Relaxed structures: Fm-3m PbSe(110) on F-43m ScPdSb(110)

1 cell of PbSe(110) on 1 of ScPdSb(110), with [1-10] along [1-10]; the film is strained by +3.0% and +3.0% in the plane and −2.5% along its normal. The learned potential PET-MAD placed the film on the substrate, for up to three pairs of terminations. DFT then relaxed up to 6 Å on each side of the interface, with the rest of the substrate held and the rest of the film rigid, and the same atoms of each slab alone.

The interface (11 Pb, 10 Pd, 10 Sb, 10 Sc and 11 Se atoms), relaxed in r2SCAN+rVV10:
52
Lattice="4.4745 0 0 0 6.3279 0 0 0 57.6" pbc="T T F"
Sb 2.245 6.231 6.959
Pd 0.005 1.503 7.225
Sc 2.242 3.106 7.245
Sb 0.001 3.171 9.345
Sc 0.003 6.318 9.318
Pd 2.237 4.744 9.381
Sb 2.237 0 11.586
Pd 0 1.582 11.586
Sc 2.237 3.164 11.586
Sc 0 0 13.823
Sb 0 3.164 13.823
Pd 2.237 4.746 13.823
Sb 2.237 0 16.061
Pd 0 1.582 16.061
Sc 2.237 3.164 16.061
Sc 0 0 18.298
Sb 0 3.164 18.298
Pd 2.237 4.746 18.298
Sb 2.237 0 20.535
Pd 0 1.582 20.535
Sc 2.237 3.164 20.535
Sb 0.002 3.163 22.766
Pd 2.239 4.749 22.767
Sc 0.002 6.326 22.77
Sb 2.24 0.012 25
Pd 0.003 1.561 25.002
Sc 2.24 3.167 24.987
Pd 2.242 4.734 27.133
Sb 0.005 3.158 27.218
Sc 0.005 0.121 27.374
Se 2.244 0.067 29.188
Pb 2.244 3.06 29.5
Pb 0.008 0.153 31.602
Se 0.007 3.609 31.686
Se 2.245 0.362 33.636
Pb 2.244 3.484 33.7
Pb 0.007 0.337 35.862
Se 0.007 3.501 35.862
Se 2.245 0.337 37.98
Pb 2.245 3.501 37.98
Pb 0.007 0.337 40.099
Se 0.007 3.501 40.099
Se 2.245 0.337 42.218
Pb 2.245 3.501 42.218
Pb 0.007 0.337 44.336
Se 0.007 3.501 44.336
Se 2.245 0.198 46.371
Pb 2.245 3.668 46.382
Pb 0.002 0.389 48.747
Se 0.008 3.546 48.732
Se 2.243 0.251 50.629
Pb 2.246 3.807 50.594

The strained slab of Fm-3m PbSe(110) alone (11 Pb and 11 Se atoms), relaxed in r2SCAN+rVV10:
22
Lattice="4.4745 0 0 0 6.3279 0 0 0 34.56" pbc="T T F"
Se 2.25 0.418 6.751
Pb 2.251 3.174 6.803
Pb 0.013 0.234 8.649
Se 0.014 3.455 8.668
Se 2.251 0.459 10.983
Pb 2.25 3.32 11.004
Pb 0.013 0.325 13.048
Se 0.013 3.488 13.048
Se 2.25 0.325 15.166
Pb 2.25 3.488 15.166
Pb 0.013 0.325 17.285
Se 0.013 3.488 17.285
Se 2.25 0.325 19.403
Pb 2.25 3.488 19.403
Pb 0.013 0.325 21.522
Se 0.013 3.488 21.522
Se 2.251 0.185 23.557
Pb 2.251 3.656 23.568
Pb 0.008 0.376 25.933
Se 0.014 3.533 25.918
Se 2.249 0.238 27.815
Pb 2.252 3.794 27.78
